Relaxed structures: Pnma Ni2Si(100) on C2/c SrSiO3(100)

3 cells of Ni2Si(100) on 1 of SrSiO3(100), with [001] along [010]; the film is strained by +1.8% and −1.9% in the plane and +0.5% along its normal. The learned potential PET-MAD placed the film on the substrate, for up to three pairs of terminations. DFT then relaxed up to 6 Å on each side of the interface, with the rest of the substrate held and the rest of the film rigid, and the same atoms of each slab alone.

The interface (60 Ni, 72 O, 54 Si and 24 Sr atoms), relaxed in r2SCAN+rVV10:
210
Lattice="7.1194 0 0 0 10.8777 0 0 0 50.4" pbc="T T F"
Sr 5.67 2.992 7.565
O 6.206 7.157 7.733
O 0.709 1.945 7.773
Si 0.362 0.789 8.834
O 6.585 4.634 8.826
Si 6.876 6.24 8.801
O 5.779 0.897 8.924
O 0.664 10.13 8.852
O 1.413 6.303 8.999
Sr 5.413 8.992 9.204
O 4.064 2.702 9.489
Sr 1.811 3.714 9.456
O 3.287 8.087 9.882
Si 4.756 1.405 10.151
Si 2.422 6.818 10.221
O 0.947 1.409 10.285
O 6.258 6.758 10.286
O 4.009 0.137 10.713
O 3.092 5.458 10.769
Sr 1.895 9.872 11.123
Sr 5.306 4.573 11.276
O 5.733 1.956 11.383
O 1.4 7.297 11.476
Si 0.261 1.991 11.683
O 0.652 3.54 11.727
Si 6.873 7.415 11.681
O 6.493 8.963 11.68
O 0.564 0.951 12.837
O 6.486 6.378 12.831
Sr 1.78 5.245 13.1
Sr 5.34 10.683 13.1
O 4.236 4.111 13.409
O 2.884 9.55 13.409
O 4.216 1.493 14.508
Si 3.863 3.049 14.536
O 2.903 6.932 14.508
Si 3.256 8.488 14.536
O 2.208 3.151 14.733
O 4.912 8.59 14.733
Sr 1.718 0.532 14.969
Sr 5.401 5.971 14.969
O 0.46 4.958 15.419
O 6.659 10.397 15.419
Si 1.192 3.652 15.959
O 4.501 3.652 15.959
O 2.618 9.091 15.959
Si 5.928 9.091 15.959
O 0.46 2.345 16.498
O 6.659 7.784 16.498
Sr 5.401 1.332 16.948
Sr 1.718 6.771 16.948
O 2.208 4.153 17.185
O 4.912 9.591 17.185
O 2.903 0.372 17.41
Si 3.863 4.255 17.381
O 4.216 5.81 17.41
Si 3.256 9.694 17.381
O 4.236 3.193 18.509
O 2.884 8.632 18.509
Sr 1.78 2.059 18.817
Sr 5.34 7.498 18.817
O 6.443 0.925 19.126
O 0.676 6.364 19.126
O 0.657 3.746 20.225
O 6.463 9.185 20.225
Si 0.303 5.302 20.253
Si 6.816 10.741 20.253
O 5.767 5.404 20.45
O 1.352 10.843 20.45
Sr 5.278 2.785 20.686
Sr 1.841 8.224 20.686
O 3.1 1.773 21.136
O 4.02 7.211 21.136
Si 2.368 0.466 21.676
O 6.178 0.466 21.676
O 0.942 5.905 21.676
Si 4.751 5.905 21.676
O 4.02 4.599 22.216
O 3.1 10.037 22.216
Sr 1.841 3.586 22.665
Sr 5.278 9.025 22.665
O 1.352 0.967 22.902
O 5.767 6.406 22.902
Si 6.816 1.069 23.098
O 6.463 2.625 23.127
Si 0.303 6.508 23.098
O 0.657 8.064 23.127
O 6.443 0.007 24.226
O 0.676 5.446 24.226
Sr 5.34 4.312 24.535
Sr 1.78 9.751 24.535
O 4.218 8.663 24.781
O 2.849 3.171 24.977
O 3.053 0.496 25.845
O 4.344 6.106 25.915
Si 3.899 7.638 25.942
Si 3.285 2.049 26.041
O 2.243 7.652 26.162
O 4.921 2.305 26.275
Sr 1.719 5.026 26.301
Sr 5.46 10.556 26.427
O 0.46 9.464 26.819
O 6.684 4.037 27.046
O 4.494 8.342 27.342
Si 1.215 8.19 27.36
Si 5.966 2.687 27.535
O 2.65 2.418 27.554
O 6.778 1.374 27.845
O 0.486 6.856 27.868
Sr 5.417 5.851 28.242
O 3.079 4.875 28.36
O 2.192 8.721 28.609
Si 3.299 3.344 28.749
O 4.926 3.104 28.809
Si 3.85 8.73 28.833
Sr 1.54 0.419 28.868
O 4.304 10.195 29.246
O 4.128 7.385 29.656
Sr 1.805 6.187 29.826
O 2.483 2.882 30.068
Ni 4.884 10.62 31.181
Ni 5.088 3.408 31.326
Ni 4.888 7.104 31.399
Si 2.743 3.253 31.797
Si 6.231 1.558 31.924
Si 6.189 5.28 31.968
Si 6.18 8.901 32.031
Ni 0.435 10.663 31.973
Ni 0.393 3.437 32.083
Ni 0.369 7.109 32.146
Si 2.738 10.685 32.117
Si 2.742 7.111 32.404
Ni 3.911 5.149 32.62
Ni 4.032 1.597 32.677
Ni 4.011 8.913 32.848
Ni 1.561 1.627 33.176
Ni 1.534 5.227 33.207
Ni 1.536 8.915 33.26
Ni 5.658 10.713 33.64
Ni 5.622 3.425 33.703
Ni 5.591 7.004 33.717
Ni 3.104 3.405 34.264
Si 0.789 3.42 34.446
Ni 3.146 10.7 34.393
Si 0.801 7.039 34.464
Ni 3.169 7.039 34.539
Si 0.793 10.716 34.454
Si 4.422 1.642 34.896
Si 4.439 5.188 34.852
Si 4.434 8.88 35.023
Ni 6.713 1.623 35.146
Ni 6.722 8.873 35.128
Ni 6.723 5.232 35.153
Ni 2.094 1.628 35.699
Ni 2.1 5.192 35.705
Ni 2.077 8.886 35.726
Ni 5.053 3.43 36.167
Ni 5.087 7.02 36.179
Ni 5.076 10.713 36.158
Ni 0.468 3.429 36.792
Ni 0.468 7.055 36.792
Ni 0.468 10.681 36.792
Si 2.777 3.424 36.983
Si 2.777 7.05 36.983
Si 2.777 10.675 36.983
Si 6.336 1.611 37.392
Si 6.336 5.237 37.392
Si 6.336 8.863 37.392
Ni 4.027 1.615 37.581
Ni 4.027 5.241 37.581
Ni 4.027 8.867 37.581
Ni 1.541 1.614 38.142
Ni 1.541 5.24 38.142
Ni 1.541 8.866 38.142
Ni 5.601 3.425 38.614
Ni 5.601 7.051 38.614
Ni 5.601 10.677 38.614
Ni 3.139 3.425 39.234
Ni 3.139 7.051 39.234
Ni 3.139 10.677 39.234
Si 0.819 3.425 39.337
Si 0.819 7.051 39.337
Si 0.819 10.677 39.337
Si 4.352 1.611 39.899
Ni 6.672 1.612 39.948
Si 4.352 5.236 39.899
Ni 6.672 5.238 39.948
Si 4.352 8.862 39.899
Ni 6.672 8.864 39.948
Ni 2.044 1.613 40.569
Ni 2.044 5.239 40.569
Ni 2.044 8.864 40.569
Ni 5.107 3.422 41.108
Ni 5.107 7.048 41.108
Ni 5.107 10.674 41.108
Ni 0.396 3.423 41.565
Ni 0.396 7.048 41.565
Ni 0.396 10.675 41.565
Si 2.621 3.422 42.156
Si 2.621 7.048 42.156
Si 2.621 10.674 42.156
Ni 3.939 1.61 42.258
Si 6.255 1.608 42.252
Ni 3.939 5.236 42.258
Si 6.255 5.234 42.252
Ni 3.939 8.862 42.258
Si 6.255 8.86 42.252
Ni 1.386 1.61 42.882
Ni 1.386 5.236 42.882
Ni 1.386 8.862 42.882

The strained slab of Pnma Ni2Si(100) alone (60 Ni and 30 Si atoms), relaxed in r2SCAN+rVV10:
90
Lattice="7.1194 0 0 0 10.8777 0 0 0 25.6" pbc="T T F"
Ni 4.93 3.446 7.03
Ni 4.93 7.073 7.03
Ni 4.93 10.699 7.03
Si 6.172 5.26 7.649
Si 6.173 1.634 7.651
Ni 0.378 3.447 7.678
Si 2.708 3.446 7.659
Ni 0.378 7.072 7.678
Si 2.708 7.073 7.659
Si 6.172 8.886 7.65
Ni 0.379 10.698 7.678
Si 2.708 10.698 7.659
Ni 3.951 1.633 8.337
Ni 3.951 5.259 8.336
Ni 3.951 8.886 8.336
Ni 1.518 1.634 8.832
Ni 1.519 5.26 8.832
Ni 1.518 8.885 8.832
Ni 5.646 3.447 9.369
Ni 5.646 7.072 9.369
Ni 5.646 10.698 9.369
Ni 3.118 3.446 9.959
Ni 3.118 7.072 9.958
Ni 3.118 10.698 9.959
Si 0.789 3.447 10.068
Si 0.789 7.073 10.068
Si 0.79 10.699 10.069
Si 4.421 1.634 10.524
Si 4.422 5.26 10.523
Si 4.421 8.885 10.523
Ni 6.714 1.634 10.782
Ni 6.714 5.26 10.782
Ni 6.714 8.886 10.782
Ni 2.096 1.632 11.326
Ni 2.097 5.258 11.326
Ni 2.097 8.884 11.326
Ni 5.031 3.447 11.805
Ni 5.031 7.073 11.805
Ni 5.031 10.699 11.805
Ni 0.442 3.449 12.415
Ni 0.442 7.075 12.415
Ni 0.442 10.701 12.415
Si 2.752 3.444 12.606
Si 2.752 7.07 12.606
Si 2.752 10.696 12.606
Si 6.311 1.631 13.015
Si 6.311 5.257 13.015
Si 6.311 8.883 13.015
Ni 4.001 1.636 13.204
Ni 4.001 5.262 13.204
Ni 4.001 8.888 13.204
Ni 1.516 1.635 13.765
Ni 1.516 5.261 13.765
Ni 1.516 8.887 13.765
Ni 5.576 3.445 14.237
Ni 5.576 7.071 14.237
Ni 5.576 10.697 14.237
Ni 3.113 3.446 14.857
Ni 3.113 7.072 14.857
Ni 3.113 10.697 14.857
Si 0.793 3.446 14.961
Si 0.793 7.072 14.961
Si 0.793 10.697 14.961
Si 4.327 1.631 15.522
Si 4.327 5.257 15.522
Si 4.327 8.883 15.522
Ni 6.647 1.632 15.571
Ni 6.647 5.258 15.571
Ni 6.647 8.884 15.571
Ni 2.019 1.633 16.192
Ni 2.019 5.259 16.192
Ni 2.019 8.885 16.192
Ni 5.081 3.442 16.731
Ni 5.081 7.068 16.731
Ni 5.081 10.694 16.731
Ni 0.37 3.443 17.188
Ni 0.37 7.069 17.188
Ni 0.37 10.695 17.188
Si 2.595 3.443 17.779
Si 2.595 7.069 17.779
Si 2.595 10.695 17.779
Ni 3.914 1.63 17.881
Si 6.23 1.629 17.875
Ni 3.914 5.256 17.881
Si 6.23 5.255 17.875
Ni 3.914 8.882 17.881
Si 6.23 8.88 17.875
Ni 1.361 1.63 18.506
Ni 1.361 5.256 18.506
Ni 1.361 8.882 18.506

The interface (60 Ni, 72 O, 54 Si and 24 Sr atoms), relaxed in r2SCAN+rVV10:
210
Lattice="7.1194 0 0 0 10.8777 0 0 0 50.4" pbc="T T F"
Sr 5.67 2.992 7.56
O 6.206 7.157 7.727
O 0.709 1.945 7.767
Si 0.362 0.789 8.829
O 6.585 4.634 8.821
Si 6.876 6.24 8.796
O 0.664 10.13 8.847
O 5.779 0.897 8.919
O 1.413 6.303 8.993
Sr 5.413 8.992 9.199
O 4.064 2.702 9.483
Sr 1.811 3.714 9.451
O 3.287 8.087 9.877
Si 4.756 1.405 10.146
Si 2.422 6.818 10.216
O 0.947 1.409 10.28
O 6.258 6.758 10.281
O 4.009 0.137 10.708
O 3.092 5.458 10.764
Sr 1.895 9.872 11.118
Sr 5.306 4.573 11.271
O 5.733 1.956 11.378
O 1.4 7.297 11.471
Si 0.261 1.991 11.678
O 0.652 3.54 11.722
Si 6.873 7.415 11.676
O 6.493 8.963 11.675
O 0.564 0.951 12.832
O 6.486 6.378 12.826
Sr 1.78 5.245 13.095
Sr 5.34 10.683 13.095
O 4.236 4.111 13.403
O 2.884 9.55 13.403
O 4.216 1.493 14.502
Si 3.863 3.049 14.531
O 2.903 6.932 14.502
Si 3.256 8.488 14.531
O 2.208 3.151 14.728
O 4.912 8.59 14.728
Sr 1.718 0.532 14.964
Sr 5.401 5.971 14.964
O 0.46 4.958 15.414
O 6.659 10.397 15.414
Si 1.192 3.652 15.954
O 4.501 3.652 15.954
O 2.618 9.091 15.954
Si 5.928 9.091 15.954
O 0.46 2.345 16.493
O 6.659 7.784 16.493
Sr 5.401 1.332 16.943
Sr 1.718 6.771 16.943
O 2.208 4.153 17.18
O 4.912 9.591 17.18
O 2.903 0.372 17.405
Si 3.863 4.255 17.376
O 4.216 5.81 17.405
Si 3.256 9.694 17.376
O 4.236 3.193 18.504
O 2.884 8.632 18.504
Sr 1.78 2.059 18.812
Sr 5.34 7.498 18.812
O 6.443 0.925 19.12
O 0.676 6.364 19.12
O 0.657 3.746 20.22
Si 0.303 5.302 20.248
O 6.463 9.185 20.22
Si 6.816 10.741 20.248
O 5.767 5.404 20.445
O 1.352 10.843 20.445
Sr 5.278 2.785 20.681
Sr 1.841 8.224 20.681
O 3.1 1.773 21.131
O 4.02 7.211 21.131
Si 2.368 0.466 21.671
O 6.178 0.466 21.671
O 0.942 5.905 21.671
Si 4.751 5.905 21.671
O 4.02 4.599 22.21
O 3.1 10.037 22.21
Sr 1.841 3.586 22.66
Sr 5.278 9.025 22.66
O 1.352 0.967 22.897
O 5.767 6.406 22.897
Si 6.816 1.069 23.093
O 6.463 2.625 23.122
Si 0.303 6.508 23.093
O 0.657 8.064 23.122
O 6.443 0.007 24.221
O 0.676 5.446 24.221
Sr 5.34 4.312 24.529
Sr 1.78 9.751 24.529
O 2.896 3.146 24.837
O 4.234 8.658 24.872
O 2.984 0.496 25.899
Si 3.289 2.057 25.944
O 4.313 6.109 26.017
Si 3.86 7.643 26.036
O 4.939 2.219 26.134
O 2.2 7.624 26.184
Sr 1.73 4.984 26.328
Sr 5.439 10.53 26.386
O 6.684 4.017 26.824
O 0.402 9.414 26.769
Si 1.11 8.127 27.343
O 2.636 2.59 27.374
Si 5.978 2.688 27.372
O 4.38 8.375 27.473
O 6.774 1.385 27.781
O 0.362 6.804 27.846
Sr 5.323 5.775 28.278
O 4.949 3.242 28.554
O 2.913 4.86 28.578
O 2.026 8.619 28.646
Sr 1.666 0.482 28.695
Si 3.311 3.314 28.706
Si 3.664 8.646 28.961
O 3.937 10.103 29.539
O 3.981 7.29 29.763
O 2.779 2.431 29.909
Sr 1.648 6.316 29.956
Ni 3.687 10.31 31.503
Ni 3.448 2.986 31.608
Ni 4.072 6.765 31.614
Ni 7.045 1.252 32.013
Ni 6.979 4.939 32.102
Ni 7.02 8.425 32.063
Si 1.181 10.264 32.296
Si 4.718 1.234 32.512
Si 4.703 4.802 32.497
Si 1.133 3.096 32.62
Si 4.761 8.597 32.634
Ni 2.4 4.946 32.728
Ni 2.411 8.449 32.697
Ni 2.365 1.195 32.809
Si 1.054 6.697 33.03
Ni 5.951 3.039 33.232
Ni 6.048 10.341 33.246
Ni 5.898 6.691 33.344
Ni 3.56 10.287 33.936
Ni 3.507 3.072 33.969
Ni 3.51 6.702 33.991
Ni 0.515 1.287 34.421
Ni 0.567 4.818 34.45
Ni 0.546 8.544 34.438
Ni 5.1 1.248 34.88
Ni 5.112 4.863 34.903
Ni 5.122 8.52 34.964
Si 2.782 1.239 35.154
Si 2.804 4.87 35.185
Si 2.786 8.526 35.16
Si 6.405 3.053 35.472
Si 6.408 6.684 35.521
Si 6.418 10.341 35.481
Ni 1.579 6.694 35.842
Ni 1.585 3.05 35.877
Ni 1.576 10.332 35.869
Ni 4.128 3.06 36.373
Ni 4.118 6.688 36.386
Ni 4.115 10.335 36.372
Ni 6.961 1.256 36.844
Ni 6.968 4.871 36.844
Ni 6.975 8.511 36.844
Ni 2.409 1.251 37.48
Ni 2.409 4.877 37.48
Ni 2.409 8.503 37.48
Si 4.718 1.256 37.671
Si 4.718 4.882 37.671
Si 4.718 8.508 37.671
Si 1.158 3.069 38.08
Si 1.158 6.695 38.08
Si 1.158 10.321 38.08
Ni 5.963 3.063 38.279
Ni 5.963 6.689 38.279
Ni 5.963 10.315 38.279
Ni 3.48 3.065 38.843
Ni 3.48 6.691 38.843
Ni 3.48 10.317 38.843
Ni 0.421 1.255 39.28
Ni 0.421 4.881 39.28
Ni 0.421 8.507 39.28
Ni 5.096 1.254 39.954
Ni 5.096 4.88 39.954
Ni 5.096 8.506 39.954
Si 2.78 1.254 40.062
Si 2.78 4.88 40.062
Si 2.78 8.506 40.062
Ni 1.535 3.068 40.582
Si 6.322 3.069 40.59
Ni 1.535 6.694 40.582
Si 6.322 6.694 40.59
Ni 1.535 10.319 40.582
Si 6.322 10.32 40.59
Ni 3.967 3.068 41.337
Ni 3.967 6.694 41.337
Ni 3.967 10.319 41.337
Ni 0.068 1.256 41.769
Ni 0.068 4.882 41.769
Ni 0.068 8.508 41.769
Ni 2.465 1.257 42.325
Ni 2.465 4.883 42.325
Ni 2.465 8.508 42.325
Si 4.789 1.254 42.465
Si 4.789 4.88 42.465
Si 4.789 8.506 42.465
Si 1.17 3.069 42.858
Ni 6 3.067 42.913
Si 1.17 6.695 42.858
Ni 6 6.693 42.913
Si 1.17 10.321 42.858
Ni 6 10.319 42.913

The strained slab of Pnma Ni2Si(100) alone (60 Ni and 30 Si atoms), relaxed in r2SCAN+rVV10:
90
Lattice="7.1194 0 0 0 10.8777 0 0 0 25.6" pbc="T T F"
Ni 3.683 3.078 7.165
Ni 3.682 6.704 7.165
Ni 3.682 10.33 7.165
Ni 7.055 1.265 7.467
Ni 7.055 4.891 7.467
Ni 7.055 8.517 7.466
Si 4.768 1.265 7.961
Si 1.173 3.078 8.007
Si 4.768 4.891 7.961
Si 1.174 6.704 8.002
Si 4.768 8.517 7.961
Si 1.174 10.33 8.003
Ni 2.425 1.265 8.256
Ni 2.425 4.891 8.256
Ni 2.425 8.517 8.257
Ni 5.973 3.078 8.687
Ni 5.974 6.704 8.687
Ni 5.974 10.33 8.687
Ni 3.514 3.078 9.508
Ni 3.514 6.704 9.508
Ni 3.514 10.33 9.508
Ni 0.533 1.265 9.869
Ni 0.533 4.89 9.869
Ni 0.533 8.517 9.869
Ni 5.113 1.265 10.349
Ni 5.113 4.891 10.349
Ni 5.113 8.517 10.348
Si 2.781 1.264 10.656
Si 2.781 4.891 10.656
Si 2.781 8.517 10.655
Si 6.415 3.078 10.919
Si 6.415 6.704 10.919
Si 6.415 10.329 10.919
Ni 1.569 3.077 11.338
Ni 1.569 6.703 11.338
Ni 1.569 10.329 11.338
Ni 4.15 3.08 11.868
Ni 4.15 6.706 11.868
Ni 4.15 10.331 11.868
Ni 6.968 1.264 12.299
Ni 6.968 4.89 12.299
Ni 6.968 8.515 12.299
Ni 2.417 1.262 12.954
Ni 2.417 4.888 12.954
Ni 2.417 8.514 12.954
Si 4.727 1.268 13.145
Si 4.727 4.893 13.145
Si 4.727 8.519 13.145
Si 1.167 3.08 13.554
Si 1.167 6.706 13.554
Si 1.167 10.332 13.554
Ni 5.972 3.075 13.754
Ni 5.972 6.7 13.754
Ni 5.972 10.326 13.754
Ni 3.489 3.076 14.318
Ni 3.489 6.702 14.318
Ni 3.489 10.328 14.318
Ni 0.43 1.266 14.754
Ni 0.43 4.892 14.754
Ni 0.43 8.518 14.754
Ni 5.105 1.266 15.428
Ni 5.105 4.892 15.428
Ni 5.105 8.518 15.428
Si 2.789 1.266 15.536
Si 2.789 4.891 15.536
Si 2.789 8.517 15.536
Ni 1.544 3.079 16.056
Si 6.33 3.08 16.064
Ni 1.544 6.705 16.056
Si 6.33 6.706 16.064
Ni 1.544 10.331 16.056
Si 6.33 10.332 16.064
Ni 3.975 3.079 16.811
Ni 3.975 6.705 16.811
Ni 3.975 10.331 16.811
Ni 0.076 1.268 17.244
Ni 0.076 4.893 17.244
Ni 0.076 8.519 17.244
Ni 2.474 1.268 17.8
Ni 2.474 4.894 17.8
Ni 2.474 8.52 17.8
Si 4.797 1.265 17.939
Si 4.797 4.891 17.939
Si 4.797 8.517 17.939
Si 1.179 3.08 18.333
Si 1.179 6.706 18.333
Si 1.179 10.332 18.333
Ni 6.009 3.079 18.387
Ni 6.009 6.705 18.387
Ni 6.009 10.33 18.387

The interface (60 Ni, 72 O, 54 Si and 24 Sr atoms), relaxed in r2SCAN+rVV10:
210
Lattice="7.1194 0 0 0 10.8777 0 0 0 50.4" pbc="T T F"
Sr 5.67 2.992 7.522
O 0.709 1.945 7.729
O 6.206 7.157 7.689
Si 0.362 0.789 8.791
O 6.585 4.634 8.782
Si 6.876 6.24 8.758
O 0.664 10.13 8.809
O 5.779 0.897 8.88
O 1.413 6.303 8.955
Sr 5.413 8.992 9.16
O 4.064 2.702 9.445
Sr 1.811 3.714 9.412
O 3.287 8.087 9.839
Si 4.756 1.405 10.108
O 0.947 1.409 10.242
Si 2.422 6.818 10.178
O 6.258 6.758 10.242
O 4.009 0.137 10.67
O 3.092 5.458 10.726
Sr 1.895 9.872 11.079
Sr 5.306 4.573 11.233
O 5.733 1.956 11.34
O 1.4 7.297 11.433
Si 0.261 1.991 11.639
Si 6.873 7.415 11.638
O 6.493 8.963 11.636
O 0.652 3.54 11.684
O 0.564 0.951 12.793
O 6.486 6.378 12.787
Sr 1.78 5.245 13.057
Sr 5.34 10.683 13.057
O 4.236 4.111 13.365
O 2.884 9.55 13.365
O 4.216 1.493 14.464
Si 3.863 3.049 14.493
O 2.903 6.932 14.464
Si 3.256 8.488 14.493
O 2.208 3.151 14.689
O 4.912 8.59 14.689
Sr 1.718 0.532 14.926
Sr 5.401 5.971 14.926
O 0.46 4.958 15.376
O 6.659 10.397 15.376
Si 1.192 3.652 15.915
O 4.501 3.652 15.915
O 2.618 9.091 15.915
Si 5.928 9.091 15.915
O 0.46 2.345 16.455
O 6.659 7.784 16.455
Sr 5.401 1.332 16.905
Sr 1.718 6.771 16.905
O 2.208 4.153 17.141
O 4.912 9.591 17.141
Si 3.863 4.255 17.338
Si 3.256 9.694 17.338
O 2.903 0.372 17.367
O 4.216 5.81 17.367
O 4.236 3.193 18.466
O 2.884 8.632 18.466
Sr 1.78 2.059 18.774
Sr 5.34 7.498 18.774
O 6.443 0.925 19.082
O 0.676 6.364 19.082
O 0.657 3.746 20.181
Si 0.303 5.302 20.21
O 6.463 9.185 20.181
Si 6.816 10.741 20.21
O 5.767 5.404 20.407
O 1.352 10.843 20.407
Sr 5.278 2.785 20.643
Sr 1.841 8.224 20.643
O 3.1 1.773 21.093
O 4.02 7.211 21.093
Si 2.368 0.466 21.632
O 6.178 0.466 21.632
O 0.942 5.905 21.632
Si 4.751 5.905 21.632
O 4.02 4.599 22.172
O 3.1 10.037 22.172
Sr 1.841 3.586 22.622
Sr 5.278 9.025 22.622
O 1.352 0.967 22.858
O 5.767 6.406 22.858
Si 6.816 1.069 23.055
O 6.463 2.625 23.084
Si 0.303 6.508 23.055
O 0.657 8.064 23.084
O 6.443 0.007 24.183
O 0.676 5.446 24.183
Sr 5.34 4.312 24.491
Sr 1.78 9.751 24.491
O 2.847 3.155 24.837
O 4.244 8.608 24.763
O 2.972 0.502 25.872
Si 3.265 2.065 25.933
O 4.317 6.071 26.006
Si 3.9 7.615 25.951
O 4.913 2.251 26.104
O 2.235 7.634 26.112
Sr 1.73 4.987 26.33
Sr 5.442 10.546 26.347
O 0.445 9.442 26.748
O 6.66 4.041 26.835
Si 5.971 2.684 27.338
Si 1.183 8.155 27.29
O 4.484 8.379 27.329
O 2.63 2.575 27.387
O 6.795 1.38 27.657
O 0.454 6.838 27.83
Sr 5.41 5.774 28.328
Sr 1.608 0.371 28.545
O 2.174 8.693 28.529
O 4.955 3.15 28.574
Si 3.328 3.241 28.729
O 2.953 4.79 28.675
Si 3.832 8.781 28.807
O 4.119 10.284 29.228
O 4.168 7.48 29.684
O 2.769 2.252 29.885
Sr 1.889 6.535 29.876
Ni 4.329 10.782 31.306
Si 3.055 1.867 31.568
Si 6.633 10.84 31.636
Si 6.762 3.605 31.675
Ni 4.39 7.233 31.653
Ni 4.475 3.63 31.802
Si 6.706 7.255 31.806
Ni 0.789 1.749 32.231
Ni 0.857 9.092 32.219
Ni 0.853 5.385 32.348
Si 3.207 9.076 32.266
Si 3.258 5.388 32.382
Ni 5.44 1.692 32.732
Ni 5.595 5.444 32.89
Ni 5.531 9.081 32.852
Ni 2.509 0.137 33.167
Ni 2.437 3.454 33.236
Ni 2.382 7.241 33.316
Ni 7.066 10.852 33.932
Ni 7.065 3.581 33.973
Si 4.717 7.236 34.037
Si 4.739 -0.001 34.067
Si 4.755 3.563 34.092
Ni 7.064 7.226 34.059
Si 1.219 1.772 34.478
Si 1.21 9.062 34.471
Si 1.203 5.397 34.573
Ni 3.525 5.391 34.738
Ni 3.517 9.073 34.699
Ni 3.521 1.785 34.776
Ni 6.01 1.776 35.306
Ni 5.996 9.058 35.34
Ni 5.995 5.392 35.359
Ni 1.851 10.843 35.741
Ni 1.854 3.582 35.766
Ni 1.865 7.25 35.775
Ni 4.375 3.595 36.389
Ni 4.371 7.228 36.355
Ni 4.374 10.846 36.379
Si 6.687 3.587 36.566
Si 6.681 7.227 36.565
Si 6.688 10.851 36.567
Si 3.124 1.79 36.993
Si 3.124 5.416 36.993
Si 3.124 9.042 36.993
Ni 0.815 1.786 37.182
Ni 0.815 5.412 37.182
Ni 0.815 9.037 37.182
Ni 5.434 1.766 37.799
Ni 5.434 5.392 37.799
Ni 5.434 9.018 37.799
Ni 2.448 3.601 38.213
Ni 2.448 7.226 38.213
Ni 2.448 10.852 38.213
Ni 7.048 3.593 38.813
Ni 7.048 7.219 38.813
Ni 7.048 10.845 38.813
Si 4.745 3.59 39.068
Si 4.745 7.216 39.068
Si 4.745 10.842 39.068
Si 1.146 1.783 39.465
Si 1.146 5.409 39.465
Si 1.146 9.034 39.465
Ni 3.481 1.782 39.674
Ni 3.481 5.407 39.674
Ni 3.481 9.033 39.674
Ni 5.999 1.78 40.237
Ni 5.999 5.406 40.237
Ni 5.999 9.032 40.237
Ni 1.917 3.596 40.589
Ni 1.917 7.222 40.589
Ni 1.917 10.848 40.589
Ni 4.342 3.595 41.322
Ni 4.342 7.221 41.322
Ni 4.342 10.847 41.322
Ni 0.794 1.783 41.858
Si 6.625 3.597 41.929
Ni 0.794 5.409 41.858
Si 6.625 7.223 41.929
Ni 0.794 9.035 41.858
Si 6.625 10.849 41.929
Si 3.133 1.784 42.037
Si 3.133 5.41 42.037
Si 3.133 9.036 42.037
Ni 5.405 1.782 42.595
Ni 5.405 5.408 42.595
Ni 5.405 9.034 42.595
Ni 2.13 3.597 42.913
Ni 2.13 7.223 42.913
Ni 2.13 10.849 42.913

The strained slab of Pnma Ni2Si(100) alone (60 Ni and 30 Si atoms), relaxed in r2SCAN+rVV10:
90
Lattice="7.1194 0 0 0 10.8777 0 0 0 25.6" pbc="T T F"
Ni 4.521 3.605 7.219
Si 6.846 3.605 7.192
Ni 4.52 7.23 7.219
Si 6.846 7.231 7.192
Ni 4.521 10.856 7.219
Si 6.847 10.857 7.192
Si 3.303 1.792 7.653
Si 3.302 5.418 7.653
Si 3.302 9.044 7.653
Ni 0.981 1.792 7.752
Ni 0.981 5.418 7.752
Ni 0.981 9.043 7.752
Ni 5.695 1.792 8.285
Ni 5.694 5.418 8.285
Ni 5.694 9.043 8.285
Ni 2.488 3.605 8.773
Ni 2.488 7.231 8.773
Ni 2.487 10.857 8.772
Ni 0.018 3.604 9.485
Si 4.819 3.604 9.547
Ni 0.018 7.23 9.485
Si 4.819 7.23 9.547
Ni 0.018 10.856 9.485
Si 4.819 10.856 9.547
Si 1.274 1.792 10.008
Si 1.275 5.418 10.008
Si 1.275 9.043 10.008
Ni 3.591 1.792 10.197
Ni 3.591 5.418 10.197
Ni 3.591 9.044 10.197
Ni 6.06 1.791 10.813
Ni 6.06 5.417 10.813
Ni 6.06 9.042 10.813
Ni 1.921 3.605 11.258
Ni 1.921 7.231 11.258
Ni 1.921 10.857 11.258
Ni 4.438 3.603 11.847
Ni 4.438 7.229 11.847
Ni 4.438 10.855 11.847
Si 6.752 3.603 12.047
Si 6.752 7.228 12.047
Si 6.752 10.854 12.047
Si 3.194 1.797 12.472
Si 3.194 5.423 12.472
Si 3.194 9.049 12.472
Ni 0.885 1.792 12.661
Ni 0.885 5.418 12.661
Ni 0.885 9.044 12.661
Ni 5.504 1.772 13.278
Ni 5.504 5.398 13.278
Ni 5.504 9.024 13.278
Ni 2.518 3.607 13.692
Ni 2.518 7.233 13.692
Ni 2.518 10.859 13.692
Ni 7.118 3.6 14.291
Ni 7.118 7.226 14.291
Ni 7.118 10.852 14.291
Si 4.815 3.596 14.546
Si 4.815 7.222 14.546
Si 4.815 10.848 14.546
Si 1.216 1.789 14.943
Si 1.216 5.415 14.943
Si 1.216 9.041 14.943
Ni 3.551 1.788 15.153
Ni 3.551 5.414 15.153
Ni 3.551 9.04 15.153
Ni 6.069 1.786 15.715
Ni 6.069 5.412 15.715
Ni 6.069 9.038 15.715
Ni 1.987 3.602 16.067
Ni 1.987 7.228 16.067
Ni 1.987 10.854 16.067
Ni 4.412 3.602 16.8
Ni 4.412 7.228 16.8
Ni 4.412 10.854 16.8
Ni 0.864 1.789 17.337
Ni 0.864 5.415 17.337
Ni 0.864 9.041 17.337
Si 6.695 3.603 17.407
Si 6.695 7.229 17.407
Si 6.695 10.855 17.407
Si 3.204 1.79 17.515
Si 3.204 5.416 17.515
Si 3.204 9.042 17.515
Ni 5.475 1.788 18.073
Ni 5.475 5.414 18.073
Ni 5.475 9.04 18.073
Ni 2.2 3.603 18.391
Ni 2.2 7.229 18.391
Ni 2.2 10.855 18.391
